Relaxed surfaces of Zn2Sb3As (P41)

Miller indices refer to the conventional cell with roughly a = 5.8 Å, c = 20.7 Å. A slab's termination, or an adsorbate's site, needn't be the most stable one. Unless it was free, the lattice is the bulk crystal's, which may come from another functional.

A (001) slab (4 As, 12 Sb and 8 Zn atoms), relaxed in r2SCAN with the first 12 atoms held:
24
Lattice="5.816 0 0 0 5.816 0 0 0 32.8276" pbc="T T F"
Zn 5.034 0.725 12.284
As 1.008 4.798 12.284
Sb 0.163 2.767 13.722
Sb 2.97 0.01 13.785
Zn 2.028 1.925 15.376
Sb 3.951 3.785 15.4
As 1.018 1.008 17.428
Zn 5.091 5.034 17.428
Sb 3.049 0.163 18.866
Sb 5.806 2.97 18.929
Zn 3.891 2.028 20.52
Sb 2.031 3.951 20.544
As 4.65 4.66 6.989
Zn 0.45 0.538 7.604
Sb 5.807 2.907 8.639
Sb 2.811 5.637 8.562
Zn 1.944 3.801 10.23
Sb 3.797 1.867 10.255
As 4.793 1.009 22.574
Zn 0.768 5.09 22.557
Sb 5.732 2.989 24.009
Sb 2.781 0.057 24.081
Zn 3.464 3.584 25.114
Sb 1.704 1.859 25.919

A (110) slab (12 As, 36 Sb and 24 Zn atoms), relaxed in r2SCAN:
72
Lattice="8.225 0 0 0 20.5753 0 0 0 26.6024" pbc="T T F"
Sb 1.398 14.074 7.021
As 5.508 16.302 7.28
Zn 3.165 15.845 7.709
Zn 7.218 14.683 7.816
Sb 7.545 9.408 8.275
As 4.17 11.411 8.434
Sb 1.841 2.642 8.695
Sb 6.294 2.786 8.739
Zn 4.135 1.378 8.971
Zn 0.015 19.539 9.018
Sb 5.642 7.508 9.074
Sb 2.053 17.891 9.06
Sb 6.236 17.859 9.202
Sb 6.314 12.607 9.352
Sb 2.169 12.799 9.408
As 8.149 1.21 9.829
Sb 1.456 8.651 9.782
Zn 4.067 9.496 9.957
Sb 4.118 19.534 9.967
Zn 0.252 11.173 10.367
Zn 5.384 4.126 10.868
Sb 2.649 4.316 10.866
As 6.67 6.246 11.142
Zn 0.925 6.376 11.105
As 1.402 16.484 11.235
Sb 5.533 14.4 11.417
Zn 2.834 14.459 11.36
Zn 7.143 16.491 11.362
Zn 8.208 1.152 12.292
Sb 4.035 9.389 12.65
Zn 4.112 19.553 12.599
As 0.099 11.427 12.837
Sb 6.054 2.578 12.937
Sb 1.947 2.715 13.101
Sb 1.911 7.629 13.3
Sb 6.165 7.731 13.3
Sb 2.202 17.917 13.302
Sb 6.172 18.019 13.303
Sb 2.166 13.003 13.502
Sb 6.283 12.865 13.666
As 4.013 1.139 13.766
Zn 0 9.265 14.003
Sb 0.077 19.677 13.953
Zn 4.129 11.44 14.31
Sb 6.805 4.113 15.185
Zn 1.278 4.171 15.243
Zn 5.194 6.204 15.24
As 2.711 6.196 15.368
As 5.668 16.533 15.461
Zn 3.188 16.664 15.497
Zn 6.953 14.414 15.735
Sb 1.463 14.604 15.737
Zn 3.86 0.885 16.235
Sb 8.22 9.246 16.636
Zn 0.046 19.784 16.645
As 4.189 11.498 16.773
Sb 2.656 18.938 16.82
Sb 1.944 2.512 17.195
Sb 6.023 2.319 17.25
Sb 6.102 7.571 17.401
Sb 2.06 7.603 17.542
Sb 6.696 17.796 17.528
Zn 4.097 9.251 17.584
Zn 8.202 11.666 17.631
Sb 2.271 12.93 17.908
Sb 6.043 13.074 17.864
As 8.168 1.123 18.168
Sb 4.793 19.696 18.328
Zn 5.119 4.395 18.786
Zn 0.948 5.557 18.893
As 6.829 6.014 19.322
Sb 2.715 3.786 19.581

A (103) slab (12 As, 36 Sb and 24 Zn atoms), relaxed in r2SCAN with the first 26 atoms held:
72
Lattice="5.816 0 0 0 26.9773 0 0 0 27.3749" pbc="T T F"
Sb 3.049 13.812 11.363
Sb 0.01 0.226 11.576
Zn 1.925 2.049 11.887
Zn 2.028 8.529 12.199
Zn 0.725 24.724 12.18
As 1.008 4.267 12.443
Sb 5.653 19.602 12.489
Sb 2.97 6.077 12.63
Zn 3.788 21.409 12.917
As 4.808 17.192 13.108
Sb 3.785 0.823 13.369
As 4.798 23.566 13.544
Sb 5.806 11.914 13.699
Sb 2.767 25.209 13.83
Sb 2.031 13.781 13.995
As 1.018 9.5 14.225
Zn 0.782 16.065 14.438
Sb 1.865 20.223 14.351
Sb 0.163 4.05 14.922
Sb 2.846 17.672 14.863
Sb 3.951 5.989 15.231
Zn 3.891 12.519 15.447
Zn 5.034 1.633 15.55
Zn 5.091 8.343 15.59
Sb 3.049 10.051 15.799
Sb 0.01 23.442 16.012
Sb 5.745 4.062 6.791
Sb 5.745 23.273 7.79
Zn 1.651 5.697 7.958
As 0.913 8.017 7.98
Sb 3.043 9.618 7.957
Zn 0.534 1.924 8.074
As 4.675 20.993 8.517
Zn 1.83 11.74 8.679
Sb 3.912 4.566 8.86
Zn 4.049 24.939 8.87
As 4.781 0.325 9.124
Sb 5.696 15.827 9.101
Sb 2.81 2.012 9.401
Zn 0.686 20.116 9.856
Sb 1.782 23.987 9.875
As 0.837 13.452 9.983
Sb 1.656 17.65 10.039
Sb 2.873 21.488 10.419
Sb 0.189 7.803 10.469
Sb 3.906 9.704 10.662
Zn 3.757 16.332 11.029
Zn 5.035 5.401 11.108
Zn 5.015 12.015 11.194
Zn 1.855 25.347 16.287
Zn 2.042 4.738 16.646
Zn 0.644 20.939 16.588
As 1.058 0.577 16.915
Sb 5.76 15.868 16.953
Sb 3.09 2.339 17.162
Zn 3.719 17.433 17.44
As 4.524 19.723 17.388
As 4.843 13.478 17.499
Sb 3.547 23.788 17.628
Sb 5.803 8.118 18.104
Sb 1.977 10.035 18.448
Zn 1.127 12.606 18.434
Sb 2.722 21.155 18.417
As 0.968 5.703 18.622
Sb 1.855 16.441 18.989
Zn 4.939 25.443 18.964
Sb 0.538 0.484 19.511
Zn 4.682 4.699 19.49
Zn 3.569 8.159 19.475
Sb 3.089 13.968 19.502
Sb 4.033 2.143 19.791
Sb 2.682 6.047 20.619

A (104) slab (12 As, 36 Sb and 24 Zn atoms), relaxed in r2SCAN with the first 24 atoms held:
72
Lattice="5.816 0 0 0 31.0572 0 0 0 24.1142" pbc="T T F"
Sb 5.653 26.311 10.993
Sb 5.806 18.529 11.093
Sb 0.01 2.908 11.175
Sb 0.163 10.571 11.18
As 1.018 16.065 11.268
As 4.808 23.837 11.261
Zn 0.725 0.367 11.418
Zn 5.034 8.089 11.456
Zn 1.925 4.668 11.743
Sb 2.031 20.334 11.652
Zn 3.788 28.038 11.674
Sb 3.951 12.446 11.762
Zn 0.782 22.531 12.417
Zn 5.091 14.725 12.454
As 1.008 6.783 12.611
As 4.798 30.084 12.604
Sb 3.049 16.385 12.905
Zn 3.891 18.878 12.909
Sb 1.865 26.66 12.925
Sb 3.785 3.242 13.035
Zn 2.028 11.036 12.977
Sb 2.767 0.612 13.121
Sb 2.97 8.548 13.054
Sb 2.846 24.061 13.067
Sb 5.608 7.389 6.884
Sb 5.775 30.624 6.909
Sb 0.303 15.133 7.106
Sb 5.732 22.871 7.244
As 1.03 20.471 7.349
As 4.718 28.255 7.287
Zn 0.521 5.141 7.925
Zn 5.313 12.859 8.059
Zn 4.073 1.061 8.203
Sb 4.238 16.758 8.242
Sb 1.679 24.677 8.168
Zn 1.607 8.661 8.253
Zn 5.136 19.2 8.542
Zn 0.695 27.114 8.482
As 4.787 3.384 8.757
As 1.05 11.07 8.761
Sb 3.002 20.73 9.028
Sb 3.888 7.597 9.129
Zn 2.082 15.455 9.114
Zn 3.693 23.269 9.126
Sb 1.826 31.006 9.062
Sb 2.933 12.897 9.202
Sb 2.881 28.437 9.205
Sb 2.795 4.995 9.279
Sb 5.795 14.178 14.919
Sb 5.746 22.017 14.897
Sb 0.144 6.201 15.004
As 0.98 11.719 15.096
As 4.839 19.564 15.071
Sb 5.744 29.669 15.073
Zn 0.504 27.108 15.155
Zn 5.134 3.653 15.277
Sb 1.965 16.033 15.526
Zn 1.956 0.194 15.628
Sb 4.029 8.159 15.637
Zn 3.693 23.529 15.574
Zn 4.656 10.784 15.898
Zn 1.117 18.592 15.88
As 1.312 2.474 15.98
As 4.501 25.781 16.005
Zn 2.43 6.154 16.291
Zn 3.558 14.055 16.292
Sb 2.706 27.279 16.835
Sb 1.866 22.27 16.971
Sb 3.746 29.912 17.004
Sb 3.144 3.812 17.12
Sb 3.095 19.744 17.131
Sb 2.628 11.826 17.187
